Relaxed crystal structures

Cu2NiSiS4 (Fmm2), relaxed in HSE06:
{"group": "Fmm2", "cell": {"a": 7.293, "b": 7.564, "c": 10.412}, "sites": [["Cu", "8b", 0.25, 0.25, 0], ["Ni", "4a", 0, 0, 0.2376], ["Si", "4a", 0, 0, 0.7551], ["S", "8c", 0, 0.2291, 0.6352], ["S", "8d", 0.2413, 0, 0.8728]]}

Cu2ZnHfS4 (I-42m), relaxed in HSE06:
{"group": "I-42m", "cell": {"a": 5.491, "c": 10.744}, "sites": [["Zn", "2a", 0, 0, 0], ["Cu", "4d", 0, 0.5, 0.25], ["Hf", "2b", 0, 0, 0.5], ["S", "8i", 0.2459, 0.2459, 0.1286]]}

Cu2RhSiSe4 (I-42m), relaxed in HSE06:
{"group": "I-42m", "cell": {"a": 5.574, "c": 11.093}, "sites": [["Rh", "2a", 0, 0, 0], ["Cu", "4d", 0, 0.5, 0.25], ["Si", "2b", 0, 0, 0.5], ["Se", "8i", 0.2658, 0.2658, 0.1247]]}

Cu2RuSiSe4 (I-42m), relaxed in HSE06:
{"group": "I-42m", "cell": {"a": 5.64, "c": 11.011}, "sites": [["Ru", "2a", 0, 0, 0], ["Cu", "4d", 0, 0.5, 0.25], ["Si", "2b", 0, 0, 0.5], ["Se", "8i", 0.2683, 0.2683, 0.125]]}

Cu2NiSiTe4 (I-42m), relaxed in HSE06:
{"group": "I-42m", "cell": {"a": 5.953, "c": 11.695}, "sites": [["Ni", "2a", 0, 0, 0], ["Cu", "4d", 0, 0.5, 0.25], ["Si", "2b", 0, 0, 0.5], ["Te", "8i", 0.2526, 0.2526, 0.1242]]}

Cu2RhSiS4 (I-42m), relaxed in HSE06:
{"group": "I-42m", "cell": {"a": 5.286, "c": 10.53}, "sites": [["Rh", "2a", 0, 0, 0], ["Cu", "4d", 0, 0.5, 0.25], ["Si", "2b", 0, 0, 0.5], ["S", "8i", 0.2704, 0.2704, 0.123]]}

Cu2RhGeSe4 (I-42m), relaxed in HSE06:
{"group": "I-42m", "cell": {"a": 5.629, "c": 11.17}, "sites": [["Rh", "2a", 0, 0, 0], ["Cu", "4d", 0, 0.5, 0.25], ["Ge", "2b", 0, 0, 0.5], ["Se", "8i", 0.2572, 0.2572, 0.128]]}

CaCu2SiS4 (I-42m), relaxed in HSE06:
{"group": "I-42m", "cell": {"a": 5.887, "c": 9.233}, "sites": [["Ca", "2a", 0, 0, 0], ["Cu", "4d", 0, 0.5, 0.25], ["Si", "2b", 0, 0, 0.5], ["S", "8i", 0.2938, 0.2938, 0.1357]]}

Li2CaSiS4 (I-42m), relaxed in HSE06:
{"group": "I-42m", "cell": {"a": 6.422, "c": 7.491}, "sites": [["Ca", "2a", 0, 0, 0], ["Li", "4d", 0, 0.5, 0.25], ["Si", "2b", 0, 0, 0.5], ["S", "8i", 0.3077, 0.3077, 0.1612]]}

Cu2PtSiSe4 (I-42m), relaxed in HSE06:
{"group": "I-42m", "cell": {"a": 5.783, "c": 10.163}, "sites": [["Pt", "2a", 0, 0, 0], ["Cu", "4d", 0, 0.5, 0.25], ["Si", "2b", 0, 0, 0.5], ["Se", "8i", 0.264, 0.264, 0.1201]]}

Cu2RhSiTe4 (I-42m), relaxed in HSE06:
{"group": "I-42m", "cell": {"a": 5.974, "c": 11.866}, "sites": [["Rh", "2a", 0, 0, 0], ["Cu", "4d", 0, 0.5, 0.25], ["Si", "2b", 0, 0, 0.5], ["Te", "8i", 0.2561, 0.2561, 0.1271]]}
